Relaxed structures: amorphous SiO2/HfO2 with an oxide layer of 50% Be and 50% Sr

Each slab has the added oxide between SiO2 below and HfO2 above. Learned potentials melted, quenched and relaxed it. DFT then relaxed only its middle, for up to 12 steps.

A slab (Be4Hf24O104Si24Sr4), relaxed in r2SCAN:
160
Lattice="10.5 0 0 0 10.5 0 0 0 29" pbc="T T F"
O 2.996 5.014 5.481
O 5.246 6.572 5.822
O 5.366 3.873 5.882
Si 4.455 5.193 6.184
O 0.257 4.085 6.446
O 7.318 8.254 6.417
Si 1.819 4.564 6.549
O 7.016 1.911 6.621
O 10.146 8.079 6.771
Si 5.887 7.631 6.907
O 3.101 0.407 7.003
Si 5.922 2.995 7.142
O 2.465 3.141 7.07
O 1.563 6.036 7.213
O 4.772 8.794 7.16
Si 8.675 8.676 7.255
O 8.685 10.321 7.303
O 2.119 8.527 7.589
Si 8.118 1.306 7.655
Si 0.922 7.451 7.652
Si 3.418 9.474 7.736
Si 3.167 1.871 7.75
O 9.255 2.443 7.766
O 4.248 5.209 7.842
O 4.739 2.2 7.899
Si 10.026 3.853 7.899
O 6.521 4.073 8.233
O 9.201 5.213 8.3
O 6.17 6.789 8.28
O 8.483 7.932 8.68
Si 5.619 5.339 8.753
O 7.323 1.287 9.07
O 0.644 3.569 9.053
O 0.328 7.123 9.145
O 2.486 1.594 9.206
Si 9.276 6.598 9.199
O 3.622 9.763 9.338
O 1.021 10.195 10.037
Si 2.582 0.277 10.173
O 5.487 5.307 10.315
Si 7.513 0.482 10.492
O 7.274 9.351 10.491
O 8.493 6.584 10.622
Si 0.743 3.788 10.653
O 9.088 0.71 10.888
O 9.745 8.712 11.016
O 1.105 5.373 11.14
Si 8.218 8.162 11.133
Si 10.336 10.23 11.172
O 9.896 3.319 11.341
O 6.513 1.119 11.579
O 2.02 3.251 11.582
O 2.906 0.33 11.716
Sr 1.494 7.831 11.772
Si 5.228 5.031 11.891
O 3.633 5.445 12.018
O 5.296 3.424 12.158
Si 2.233 4.744 12.231
O 0.523 10.196 12.592
Si 6.404 2.339 12.652
O 7.801 3.109 12.682
O 7.865 8.067 12.684
O 6.047 5.994 12.816
Si 9.365 3.291 12.908
Be 2.019 10.469 13.013
O 9.626 4.662 13.649
O 2.504 8.914 13.598
O 10.051 2.074 13.724
O 1.69 5.211 13.685
Be 0.145 5.705 13.698
O 10.334 7.212 13.662
Si 8.798 7.732 13.991
O 6.152 1.809 14.154
O 1.893 0.953 14.436
O 4.976 8.052 14.645
O 4.317 10.478 14.597
Si 3.67 9.011 14.708
Hf 6.045 6.408 14.847
O 8.027 6.548 14.773
O 5.392 4.582 14.944
O 8.807 9.062 14.854
Be 3.377 1.099 14.958
Si 0.611 1.912 14.968
Be 2.047 4.53 15.19
O 1.244 3.296 15.396
Sr 6.704 10.085 15.397
Hf 5.794 2.983 15.793
Sr 0.48 9.12 15.776
O 3.934 2.086 15.984
O 2.926 5.258 16.134
O 10.325 1.137 16.187
O 2.949 8.87 16.161
O 7.682 2.909 16.447
O 6.418 6.589 16.872
Sr 8.7 5.458 16.951
O 10.306 7.27 17.345
O 7.834 0.13 17.52
O 5.077 0.08 17.645
Hf 8.893 1.85 17.609
O 5.145 3.539 17.735
O 10 3.592 17.782
Hf 3.774 1.837 18.011
Hf 3.424 5.167 17.986
O 4.166 7.102 18.024
Hf 3.593 9.023 18.102
O 2.385 0.409 18.242
O 2.459 3.274 18.445
Hf 6.085 6.873 18.838
O 1.746 5.636 18.915
O 7.244 5.212 19.001
O 7.113 8.542 19.027
Hf 0.375 7.176 19.143
O 1.905 8.601 19.084
Hf 6.543 10.413 19.102
O 7.429 1.998 19.167
Hf 0.659 3.82 19.279
O 10.463 1.692 19.534
Hf 6.253 3.61 19.538
O 4.754 5.237 19.71
O 4.722 9.098 19.748
O 10.068 9.071 19.737
Hf 1.071 10.414 19.693
O 4.767 1.904 19.756
O 9.918 5.423 19.756
O 2.852 0.149 21.346
O 8.103 0.149 21.335
O 2.854 3.628 21.344
O 8.104 3.627 21.337
O 2.866 7.138 21.341
O 8.117 7.138 21.331
O 0.134 0.14 21.542
O 5.381 0.14 21.541
O 0.134 3.633 21.542
O 5.383 3.633 21.541
O 0.144 7.136 21.532
O 5.392 7.137 21.529
Hf 4.265 1.887 21.832
Hf 9.517 1.886 21.825
Hf 4.277 5.386 21.823
Hf 9.53 5.384 21.819
Hf 4.277 8.887 21.825
Hf 9.53 8.887 21.817
Hf 1.607 0.138 22.933
Hf 6.86 0.139 22.924
Hf 1.609 3.633 22.932
Hf 6.86 3.633 22.925
Hf 1.615 7.135 22.925
Hf 6.867 7.136 22.917
O 2.903 1.889 23.314
O 8.154 1.888 23.304
O 0.47 5.389 23.349
O 2.911 5.385 23.296
O 5.722 5.391 23.345
O 8.162 5.385 23.287
O 0.469 8.883 23.348
O 2.911 8.889 23.297
O 5.723 8.884 23.347
O 8.162 8.889 23.286
O 0.459 1.886 23.355
O 5.712 1.888 23.354

A slab (Be4Hf24O104Si24Sr4), relaxed in r2SCAN:
160
Lattice="10.5 0 0 0 10.5 0 0 0 28" pbc="T T F"
O 10.183 8.895 5.113
O 0.717 1.18 5.336
O 9.416 6.224 5.384
O 10.373 3.712 5.462
O 7.665 4.291 5.734
O 4.187 0.811 5.831
Si 0.645 10.102 5.808
O 5.076 3.48 5.876
Si 9.2 7.764 5.879
O 7.568 8.087 5.933
O 2.51 2.918 6.013
Si 9.216 4.729 6.038
O 2.205 9.547 5.964
Si 0.905 2.618 6.139
O 4.89 8.663 6.286
Si 3.995 2.358 6.405
O 5.842 6.102 6.443
Si 6.223 4.49 6.482
Si 3.746 9.859 6.504
Si 6.169 7.696 6.742
O 10.27 10.38 7.141
O 9.73 7.758 7.414
O 9.373 4.705 7.668
O 0.59 2.769 7.759
O 4.166 2.169 8.025
O 6.368 3.982 8.009
O 3.679 10.112 8.125
Si 9.988 9.17 8.155
O 6.127 0.39 8.306
O 6.428 7.874 8.365
Si 10.389 3.931 8.681
Si 4.596 0.791 8.787
O 8.074 1.929 8.769
O 0.977 9.071 8.775
O 8.571 9.499 8.832
Si 7.594 0.368 9.031
O 1.052 5.033 9.012
O 3.56 7.803 9.015
Si 7.255 3.362 9.27
Si 5.168 7.633 9.474
Si 2.171 8.419 9.634
O 8.06 4.568 10.036
O 10.068 3.25 10.122
O 5.086 6.222 10.253
O 4.349 0.95 10.35
O 1.331 7.266 10.417
Si 1.301 5.652 10.472
O 5.555 8.782 10.538
O 6.564 2.663 10.592
O 7.229 0.167 10.694
O 2.487 9.434 10.845
O 2.706 5.227 11.106
Si 9.273 4.275 11.162
O 8.15 8.068 11.154
O 10.416 5.469 11.339
Si 6.93 8.99 11.401
Si 4.136 5.906 11.581
Si 6.923 1.548 11.716
Si 4.084 1.129 11.956
O 3.681 7.423 12.238
Si 3.013 8.909 12.286
Sr 10.125 7.97 12.405
O 3.003 2.05 12.549
O 5.58 1.492 12.599
O 8.808 3.864 12.588
O 4.862 5.044 12.637
O 4.124 10.067 12.62
O 8.125 1.338 12.7
O 6.575 9.213 12.932
O 10.269 10.37 13.124
O 1.893 8.942 13.426
Be 5.36 9.733 13.694
Si 9.129 0.753 13.872
Be 1.077 10.247 13.954
Be 9.056 3.587 14.121
Sr 4.187 3.468 14.273
O 9.719 2.151 14.498
O 9.452 7.195 14.515
Sr 6.968 7.064 14.755
Sr 3.368 7.261 15.023
O 8.433 10.392 15.022
O 4.964 9.384 15.053
O 1.292 0.536 15.219
O 8.556 4.53 15.17
O 1.339 5.962 15.194
O 4.999 5.517 15.332
Si 0.071 6.886 15.605
Be 0.248 1.759 15.714
O 0.433 8.272 16.445
O 0.432 3.106 16.607
O 3.315 3.641 16.771
O 6.816 8.818 16.841
O 6.616 0.899 16.939
O 3.189 8.823 16.882
O 10.182 0.728 17.02
O 3.357 0.837 16.984
O 6.606 3.628 16.967
O 10.108 5.988 16.961
O 6.874 6.195 17.016
Hf 8.316 4.759 17.09
Hf 5.003 9.988 17.056
Hf 1.635 10.138 17.133
Hf 8.291 10.255 17.075
Hf 1.629 4.738 17.23
O 3.219 6.144 17.185
Hf 5.016 4.952 17.261
O 8.675 3.327 18.447
O 8.735 8.687 18.385
Hf 3.33 2.24 18.477
Hf 6.68 2.233 18.492
Hf 10.366 2.195 18.48
Hf 6.865 7.548 18.505
Hf 10.327 7.459 18.532
Hf 3.231 7.586 18.56
O 5.028 8.655 18.608
O 1.457 8.707 18.747
O 1.581 3.431 18.796
O 4.948 3.409 18.776
O 1.549 0.859 18.858
O 5.031 0.866 18.938
O 8.417 0.862 18.898
O 1.436 6.09 18.906
O 5.107 6.178 18.942
O 8.534 6.156 18.968
O 3.276 2.022 20.605
O 6.775 2.02 20.605
O 10.281 2.025 20.607
O 3.274 7.272 20.604
O 6.778 7.269 20.601
O 10.286 7.274 20.604
O 3.272 4.744 20.802
O 6.774 4.742 20.798
O 10.276 4.745 20.798
O 3.277 9.995 20.805
O 6.775 9.992 20.799
O 10.278 9.995 20.804
Hf 1.527 0.61 21.091
Hf 5.025 0.608 21.09
Hf 8.525 0.607 21.09
Hf 1.524 5.862 21.088
Hf 5.023 5.857 21.084
Hf 8.524 5.857 21.086
Hf 3.271 3.272 22.19
Hf 6.772 3.271 22.19
Hf 10.275 3.274 22.191
Hf 3.276 8.521 22.19
Hf 6.775 8.518 22.188
Hf 10.278 8.523 22.192
O 1.525 1.98 22.563
O 5.024 1.975 22.563
O 8.521 1.976 22.562
O 1.521 4.422 22.617
O 5.024 4.417 22.611
O 8.524 4.418 22.613
O 1.525 7.228 22.564
O 5.027 7.223 22.557
O 8.526 7.225 22.557
O 1.528 9.671 22.62
O 5.027 9.665 22.615
O 8.524 9.667 22.616

A slab (Be4Hf24O104Si24Sr4), relaxed in r2SCAN:
160
Lattice="10.5 0 0 0 10.5 0 0 0 28" pbc="T T F"
O 1.71 0.561 5.01
O 2.025 3.406 5.138
O 8.828 3.955 5.449
O 2.77 6.049 5.4
O 9.518 6.581 5.39
O 4.935 7.755 5.513
O 2.35 8.626 5.518
O 10.242 9.147 5.484
Si 1.447 2 5.731
O 10.325 1.927 5.854
Si 1.227 9.735 5.853
O 7.623 1.511 5.959
Si 3.375 7.465 5.968
Si 2.111 4.739 6.114
O 7.717 8.217 6.065
Si 8.882 2.516 6.226
Si 9.522 5.212 6.233
Si 9.323 7.994 6.172
Si 6.15 8.318 6.484
O 0.576 4.932 6.612
O 5.924 9.937 6.577
Si 6.875 0.625 7.125
O 2.175 1.933 7.188
O 3.033 4.495 7.409
O 1.116 10.161 7.443
O 8.635 5.38 7.6
O 3.365 7.484 7.594
O 9.944 7.774 7.678
O 8.842 2.826 7.824
O 5.944 7.46 7.864
O 8.086 10.448 7.97
O 5.98 1.523 8.117
Si 1.67 0.915 8.341
Si 8.258 4.146 8.575
Si 4.543 7.228 8.683
O 6.67 3.954 8.799
O 0.083 1.212 8.868
Si 3.392 4.41 8.96
Si 9.294 0.248 9.117
O 4.322 3.123 9.085
Si 5.816 2.659 9.231
O 4.224 5.764 9.341
Si 9.725 7.788 9.267
O 9.925 9.327 9.625
O 2.538 1.145 9.657
O 2.183 3.915 9.936
O 8.357 7.045 9.854
O 4.432 8.324 9.887
O 8.985 4.414 9.996
O 0.172 6.666 10.056
O 8.501 0.706 10.457
Si 9.3 5.899 10.579
Si 2.285 2.438 10.703
O 6.078 2.239 10.785
O 4.721 0.064 11.38
Si 4.522 8.946 11.391
O 1.016 2.222 11.59
O 3.599 2.454 11.65
Si 4.953 1.597 11.826
Si 8.667 10.486 11.921
O 8.681 8.89 12.105
O 9.131 5.722 12.158
O 5.723 8.275 12.216
O 3.1 8.689 12.185
O 7.27 0.281 12.755
O 9.694 0.857 12.795
Be 0.541 1.538 12.828
O 5.409 1.987 13.336
Sr 7.937 2.574 13.282
Hf 7.136 8.88 13.485
O 10.175 3.843 13.743
Si 9.518 5.301 13.664
Si 2.601 9.04 13.691
O 0.963 8.855 13.752
O 0.013 6.447 14.231
O 3.102 10.488 14.226
O 1.142 1.738 14.265
O 8.056 5.102 14.373
Be 0.726 3.135 14.64
Sr 2.611 5.689 14.678
Si 10.366 8.048 14.692
O 6.029 7.513 14.838
O 3.287 8 14.759
O 8.809 8.458 14.761
Be 2.106 0.864 15.042
O 6.154 9.964 14.992
Hf 5.455 1.404 15.268
Hf 6.456 5.745 15.349
O 4.788 4.811 15.379
O 7.129 2.232 15.706
O 1.421 3.929 15.708
Hf 4.703 8.796 16.085
O 0.532 8.062 16.161
O 4.167 2.486 16.41
O 2.129 0.552 16.581
O 4.784 0.154 16.846
O 2.899 5.625 17.241
Sr 7.689 9.841 17.174
O 6.524 5.386 17.279
O 10.04 5.449 17.335
Hf 1.254 9.395 17.431
O 9.999 10.353 17.374
Hf 4.516 4.195 17.472
O 5.856 8.048 17.514
Hf 1.169 4.257 17.614
O 3.194 8.489 17.578
Sr 8.06 3.56 17.718
Hf 3.425 1.273 18.048
O 10.335 2.812 18.041
O 2.865 3.209 18.366
O 8.329 7.918 18.486
O 5.773 3.016 18.569
Hf 9.898 6.749 18.802
Hf 6.656 6.777 18.825
Hf 2.851 6.902 18.813
Hf 10.111 1.107 18.888
O 1.031 8.019 18.898
O 1.506 0.341 19.156
O 4.705 5.87 19.215
O 8.204 0.711 19.254
O 1.29 5.552 19.322
O 4.85 0.669 19.374
O 8.238 5.516 19.372
Be 5.903 1.808 19.504
O 3.011 1.64 20.967
O 6.511 1.647 20.972
O 10.005 1.643 20.961
O 3.02 6.888 20.962
O 6.526 6.895 20.966
O 10.01 6.889 20.957
O 3.016 4.361 21.163
O 6.515 4.367 21.169
O 10.015 4.361 21.158
O 3.018 9.613 21.154
O 6.516 9.617 21.161
O 10.013 9.616 21.151
Hf 1.264 0.228 21.44
Hf 8.264 0.235 21.446
Hf 1.265 5.474 21.444
Hf 8.268 5.482 21.448
Hf 4.766 0.231 21.452
Hf 4.766 5.479 21.451
Hf 3.018 8.142 22.545
Hf 10.016 8.143 22.541
Hf 3.012 2.89 22.554
Hf 6.513 2.897 22.558
Hf 10.012 2.891 22.55
Hf 6.521 8.145 22.551
O 1.257 1.594 22.915
O 4.759 1.597 22.928
O 8.264 1.601 22.924
O 1.266 6.846 22.91
O 4.771 6.847 22.921
O 8.276 6.851 22.923
O 1.263 4.037 22.978
O 4.76 4.04 22.983
O 8.265 4.045 22.979
O 1.267 9.288 22.965
O 4.766 9.288 22.975
O 8.269 9.294 22.972

A slab (Be4Hf24O104Si24Sr4), relaxed in r2SCAN:
160
Lattice="10.5 0 0 0 10.5 0 0 0 29" pbc="T T F"
O 8.546 9.016 5.441
O 9.991 1.163 5.638
O 8.214 6.169 5.671
O 1.482 3.083 6.067
O 9.409 3.753 6.084
Si 7.879 7.685 6.205
Si 9.007 10.452 6.193
O 6.736 4.058 6.267
O 7.59 0.715 6.41
Si 10.462 2.546 6.427
O 2.165 5.665 6.35
O 6.249 7.796 6.36
Si 8.198 4.75 6.514
O 4.088 3.887 6.687
O 3.49 7.952 6.654
Si 2.477 4.132 6.835
O 5.176 10.099 6.876
Si 4.969 8.501 7.098
Si 2.273 7.023 7.248
Si 5.566 3.624 7.316
O 0.841 7.789 7.298
Si 6.334 0.602 7.428
O 9.816 9.944 7.518
O 5.664 2.043 7.628
O 8.616 7.689 7.643
O 10.492 2.224 8.01
Si 10.016 8.405 8.019
O 8.33 4.993 8.131
O 2.137 4.033 8.42
O 5.89 4.426 8.714
O 4.992 8.235 8.687
O 6.987 0.029 8.793
O 2.608 6.528 8.773
Si 1.155 2.86 9.043
Si 7.31 4.896 9.395
O 2.14 1.72 9.64
O 10.129 8.28 9.618
O 3.214 9.893 9.772
Si 4.388 8.786 10.076
O 0.442 3.615 10.258
Si 2.832 6.331 10.334
O 7.892 3.71 10.362
O 7.186 6.176 10.385
Si 6.877 10.428 10.436
Si 2.106 0.338 10.473
O 0.515 10.495 10.524
O 3.651 5 10.757
Si 9.864 9.341 10.808
O 5.69 9.375 10.827
O 8.387 10.007 10.798
O 3.618 7.625 10.88
O 1.383 6.118 11.021
O 6.466 1.21 11.35
Si 0.635 4.746 11.396
O 9.641 5.125 11.781
Si 8.513 3.94 11.851
O 5.198 3.353 11.969
Si 7.009 6.233 12.035
O 2.469 0.419 12.065
Si 4.514 4.799 12.113
O 5.422 6.119 12.304
O 10.111 8.859 12.291
Si 5.77 1.979 12.616
O 8.998 2.596 12.562
O 1.309 3.989 12.657
O 7.45 4.794 12.747
O 7.706 7.428 12.775
Sr 0.279 0.745 13.309
O 4.541 1.191 13.329
O 4.005 9.046 13.344
Si 3.421 0.017 13.373
O 3.647 4.843 13.473
Be 8.234 2.145 13.84
O 6.728 2.243 13.88
Si 2.188 4.347 13.959
Hf 9.193 8.145 14.025
Be 4.757 8.613 14.578
O 2.505 0.237 14.703
O 0.318 9.133 14.727
O 2.367 3.01 14.823
O 9.135 1.562 14.901
O 1.708 5.557 14.936
O 8.014 9.347 14.874
O 9.292 6.522 15.222
O 4.585 7.353 15.505
O 5.449 9.646 15.513
Be 6.964 9.824 15.799
Sr 6.939 5.469 15.865
O 0.143 3.658 16.14
Sr 4.41 1.83 16.181
Be 1.658 3.206 16.159
Hf 1.513 9.589 16.185
Hf 3.331 5.959 16.283
O 4.669 4.612 16.537
Hf 10.453 5.742 16.633
Hf 9.683 1.979 16.695
O 1.472 7.617 16.834
O 0.338 0.382 17.042
Hf 5.144 8.529 17.304
O 3.326 9.837 17.311
O 2.374 2.61 17.354
O 7.964 2.607 17.407
O 6.956 9.961 17.357
O 1.757 5.179 17.546
O 8.748 5.198 17.627
O 6.634 7.115 17.766
O 3.747 7.019 18.018
O 10.254 6.955 18.587
O 5.019 1.161 18.702
O 10.317 3.035 18.8
Hf 1.782 7.077 18.871
Hf 1.742 3.419 19.019
Hf 8.276 6.971 19.041
Hf 8.425 3.494 19.138
Hf 6.668 0.046 19.198
Hf 3.458 0.017 19.254
O 5.08 9.177 19.256
Sr 4.955 5.732 19.625
O 2.237 8.803 19.743
O 2.35 1.685 19.814
O 7.577 1.785 19.83
O 7.459 5.243 19.812
O 2.345 5.273 19.839
O 7.69 8.744 19.783
O 3.69 3.499 21.439
O 8.94 3.5 21.446
O 3.692 6.997 21.438
O 8.943 6.996 21.445
O 3.691 10.495 21.437
O 8.943 10.497 21.446
O 1.163 0.002 21.637
O 6.415 0.004 21.637
O 1.162 3.501 21.634
O 6.415 3.503 21.637
O 1.164 7.001 21.636
O 6.416 7.003 21.639
Hf 2.277 1.752 21.922
Hf 7.529 1.753 21.929
Hf 2.279 5.251 21.922
Hf 7.53 5.252 21.931
Hf 2.28 8.751 21.922
Hf 7.531 8.752 21.93
Hf 4.942 0.001 23.023
Hf 10.195 0.001 23.029
Hf 4.943 3.501 23.023
Hf 10.195 3.501 23.028
Hf 4.943 7.001 23.024
Hf 10.195 7.001 23.028
O 3.648 1.75 23.393
O 0.841 1.752 23.45
O 8.899 1.753 23.402
O 0.843 5.25 23.449
O 3.65 5.253 23.394
O 8.9 5.253 23.404
O 3.649 8.749 23.395
O 8.901 8.749 23.403
O 0.842 8.752 23.449
O 6.089 1.752 23.45
O 6.089 5.251 23.451
O 6.089 8.754 23.45

A slab (Be4Hf24O104Si24Sr4), relaxed in r2SCAN:
160
Lattice="10.5 0 0 0 10.5 0 0 0 29" pbc="T T F"
O 1.194 2.421 5.491
O 9.444 0.815 5.851
O 3.773 2.955 5.916
O 1.853 4.984 5.874
O 1.628 7.661 5.969
O 5.391 8.342 6.125
O 7.312 9.922 6.15
Si 2.246 3.444 6.209
O 3.962 6.274 6.195
O 5.031 0.62 6.265
Si 0.433 1.247 6.313
O 1.341 10.381 6.27
O 9.752 8.802 6.44
Si 2.404 6.354 6.564
O 6.418 5.698 6.696
Si 0.856 8.887 6.707
Si 5.823 9.786 6.739
Si 8.786 10.09 6.703
Si 4.861 2.137 6.823
O 6.269 3.005 6.835
Si 5.295 6.881 6.839
Si 6.443 4.4 7.688
O 0.125 1.775 7.816
O 2.088 3.343 7.808
O 2.34 6.485 8.193
O 1.108 8.76 8.305
O 8.699 10.322 8.318
O 4.353 1.982 8.375
O 5.27 7.155 8.441
O 5.719 9.681 8.367
O 5.158 4.375 8.684
O 7.704 4.504 8.719
Si 0.986 2.712 8.796
Si 1.553 7.498 9.207
Si 5.941 8.342 9.296
O 0.121 3.906 9.444
Si 4.821 3.004 9.508
O 7.522 8.413 9.67
Si 8.392 9.815 9.828
O 1.566 1.795 9.98
O 6.214 2.462 10.016
O 0.693 6.5 10.161
Si 7.844 4.491 10.341
O 2.514 8.229 10.28
Si 0.071 5.038 10.56
O 5.067 8.619 10.607
O 7.612 0.46 10.667
O 9.036 5.547 10.672
O 3.779 2.897 10.754
O 9.686 9.471 10.772
O 3.375 0.181 11.01
O 8.347 3.079 11.002
Si 2.713 1.652 11.102
O 6.595 5.136 11.131
Si 3.597 9.057 11.131
Si 7.167 1.931 11.207
O 0.472 4.476 12.012
O 10.129 1.185 12.315
Si 9.862 10.097 12.341
O 7.168 7.431 12.414
O 6.471 2.033 12.629
O 2.235 2.069 12.591
Si 6.644 5.921 12.583
Sr 9.796 7.157 12.577
O 3.559 8.595 12.666
Be 7.118 8.884 12.895
O 0.466 9.236 13.111
O 8.445 9.691 13.067
Hf 0.393 2.808 13.205
O 5.207 5.558 13.19
O 5.906 9.639 13.391
Sr 4.348 3.287 13.489
O 7.837 5.244 13.5
O 2.677 5.968 13.752
Be 4.126 6.431 13.861
Si 4.534 8.993 13.931
Sr 7.376 0.926 14.551
O 9.512 2.401 14.634
O 10.023 5.816 14.701
O 4.808 7.579 14.706
O 3.724 10.011 14.851
O 1.34 3.49 14.96
Si 8.399 5.71 14.982
Hf 1.678 5.696 15.386
O 7.671 7.032 15.5
Sr 1.149 9.667 15.489
O 4.284 2.093 15.602
O 8.132 4.487 16.028
O 3.257 4.791 16.22
O 2.015 7.496 16.193
O 6.45 9.726 16.21
Hf 10.002 3.467 16.305
Hf 4.568 0.258 16.596
Hf 2.772 2.812 16.711
Hf 6.129 7.687 16.703
O 2.475 0.701 16.806
O 0.442 5.104 17.103
O 4.294 8.589 17.187
O 9.598 9.431 17.331
O 6.264 1.417 17.375
O 0.759 2.348 17.369
O 5.712 5.704 17.371
Be 4.063 5.186 17.642
Si 2.905 7.803 17.57
O 8.879 3.045 17.997
Hf 7.318 4.59 18.024
Hf 7.544 10.219 18.113
O 3.96 3.447 18.204
O 2.025 9.062 18.194
O 3.215 6.409 18.275
O 7.028 8.339 18.329
Be 2.472 0.154 18.351
O 3.972 0.586 18.605
O 8.606 5.789 18.752
Hf 0.087 9.294 19.03
Hf 5.277 2.016 19.143
Hf 0.029 5.589 19.069
Hf 10.293 2.063 19.17
O 9.147 0.384 19.288
O 1.24 0.517 19.434
O 6.493 3.664 19.527
O 0.645 7.383 19.519
O 0.808 3.829 19.637
O 6.513 0.443 19.659
O 5.13 2.12 21.254
O 10.38 2.122 21.253
O 5.129 5.623 21.253
O 10.379 5.623 21.251
O 5.128 9.121 21.252
O 10.379 9.124 21.251
O 2.408 2.115 21.449
O 7.657 2.116 21.449
O 2.407 5.613 21.448
O 2.407 9.115 21.448
O 7.657 9.115 21.448
O 7.658 5.614 21.45
Hf 1.294 0.365 21.737
Hf 6.544 0.364 21.736
Hf 1.295 3.864 21.736
Hf 6.545 3.866 21.738
Hf 1.295 7.365 21.735
Hf 6.545 7.365 21.737
Hf 3.88 2.114 22.838
Hf 9.131 2.115 22.838
Hf 3.88 5.614 22.838
Hf 9.131 5.615 22.837
Hf 3.88 9.113 22.836
Hf 9.13 9.114 22.837
O 5.176 0.366 23.209
O 10.426 0.369 23.21
O 5.175 3.869 23.209
O 10.426 3.87 23.207
O 5.175 7.369 23.21
O 10.426 7.37 23.207
O 2.735 0.364 23.263
O 7.985 0.365 23.261
O 2.734 3.863 23.263
O 7.985 3.864 23.265
O 2.735 7.363 23.261
O 7.986 7.364 23.262

A slab (Be4Hf24O104Si24Sr4), relaxed in r2SCAN:
160
Lattice="10.5 0 0 0 10.5 0 0 0 28" pbc="T T F"
O 4.05 3.231 5.059
O 6.595 4.036 5.132
O 1.349 4.02 5.312
O 7.47 6.649 5.323
O 6.12 1.372 5.469
O 3.249 5.728 5.542
O 5.039 7.69 5.478
Si 5.555 2.891 5.644
O 9.084 4.483 5.731
O 6.96 9.418 5.679
Si 2.902 4.169 5.792
Si 7.578 5.099 5.896
Si 6.583 7.89 5.959
O 8.576 0.774 6.151
Si 0.034 3.964 6.296
Si 3.808 7.034 6.306
Si 7.029 0.372 6.405
O 2.605 8.134 6.416
O 0.534 10.145 6.648
O 0.008 2.388 6.684
Si 9.966 0.881 6.961
O 5.448 2.96 7.251
Si 1.488 8.949 7.302
O 2.979 3.756 7.383
O 6.995 5.216 7.432
O 0.316 5.029 7.488
O 6.71 7.757 7.583
O 4.504 6.445 7.68
O 0.514 7.755 7.858
O 6.599 0.377 8.03
Si 4.164 3.02 8.207
Si 6.077 6.374 8.15
O 2.411 9.719 8.388
O 9.461 0.794 8.49
Si 0.559 6.25 8.499
O 3.743 1.508 8.616
O 4.733 8.928 8.846
Si 5.672 10.092 9.055
Si 2.637 0.542 9.317
O 1.245 1.343 9.528
O 4.695 3.737 9.555
O 1.837 6.244 9.552
O 6.148 5.923 9.706
O 9.992 6.231 9.776
Si 10.193 1.038 9.881
O 7.37 3.587 10.228
Si 5.969 4.418 10.315
O 5.765 0.205 10.53
O 9.649 2.357 10.626
Si 0.766 6.509 10.815
O 3.178 0.505 10.86
O 10.037 10.296 10.884
Si 8.319 2.981 11.405
O 0.729 8.03 11.378
Si 4.543 0.093 11.63
O 5.665 4.317 11.904
O 7.614 1.63 12.047
O 0.979 5.494 12.037
Si 0.009 9.292 12.099
O 4.773 6.669 12.194
O 4.095 9.2 12.273
O 6.548 8.579 12.521
O 8.915 3.817 12.605
O 5.162 1.001 12.851
Sr 0.44 2.054 12.879
Si 5.037 8.076 12.909
O 9.178 8.693 12.876
Si 5.126 5.333 13.047
O 0.771 10.116 13.217
Si 6.723 1.222 13.313
O 3.731 4.756 13.638
Si 7.734 8.792 13.598
Hf 1.83 5.55 13.813
O 2.357 7.422 14.02
O 7.46 10.407 14.082
O 6.2 5.525 14.24
O 1.382 3.57 14.469
O 4.94 7.855 14.52
O 6.745 2.226 14.57
Sr 8.612 4.71 14.8
O 7.676 7.714 14.761
O 9.745 1.781 15.133
Be 6.241 6.963 15.128
Be 3.409 7.669 15.122
Sr 4.388 3.046 15.227
O 2.756 1.335 15.321
O 0.43 6.056 15.259
Sr 0.279 8.613 15.292
Hf 7.988 1.198 16.022
Be 2.616 10.482 15.974
Hf 0.992 2.273 16.054
O 3.163 9.021 16.161
O 3.126 6.423 16.332
O 10.316 3.987 16.673
O 6.135 6.793 16.696
O 8.798 10.075 16.698
O 1.283 0.137 16.794
O 7.88 3.236 17.008
O 2.324 3.612 17.022
Hf 1.288 5.429 16.996
O 6.285 0.757 17.137
O 4.952 4.039 17.436
O 1.176 7.444 17.581
O 8.709 7.572 17.848
Hf 3.262 7.865 17.778
Be 8.749 9.322 18.033
O -0.001 1.921 18.145
Hf 9.469 3.516 18.447
Hf 6.766 7.321 18.35
Hf 6.503 3.512 18.502
O 5.045 8.696 18.473
Hf 1.051 0.275 18.744
Hf 3.454 3.573 18.665
O 10.425 5.359 18.741
Hf 5.756 0.13 18.866
O 10.117 9.38 18.903
O 2.704 5.454 19.024
Hf 10.309 7.362 18.995
O 7.268 5.401 19.094
O 2.37 9.186 19.13
O 7.428 9.32 19.07
O 2.404 1.885 19.192
O 5.156 2.123 19.16
O 7.904 2.201 19.229
O 3.892 0.294 20.78
O 9.141 0.295 20.773
O 3.89 3.79 20.78
O 9.139 3.792 20.775
O 3.887 7.288 20.774
O 9.137 7.29 20.768
O 1.362 0.293 20.974
O 6.609 0.289 20.97
O 1.36 3.791 20.974
O 6.609 3.789 20.973
O 1.356 7.291 20.963
O 6.607 7.29 20.963
Hf 7.723 9.04 21.25
Hf 2.476 2.043 21.264
Hf 7.725 2.04 21.257
Hf 2.473 5.543 21.258
Hf 7.723 5.54 21.252
Hf 2.473 9.04 21.256
Hf 5.138 0.287 22.365
Hf 10.387 0.29 22.361
Hf 5.137 3.789 22.366
Hf 10.384 3.791 22.363
Hf 5.136 7.288 22.358
Hf 10.384 7.29 22.355
O 3.839 2.043 22.744
O 9.088 2.043 22.735
O 3.838 5.543 22.735
O 9.086 5.546 22.731
O 3.839 9.039 22.73
O 9.088 9.041 22.725
O 1.03 2.041 22.788
O 6.282 2.037 22.784
O 1.029 5.543 22.782
O 6.281 5.541 22.78
O 1.031 9.038 22.78
O 6.283 9.036 22.78
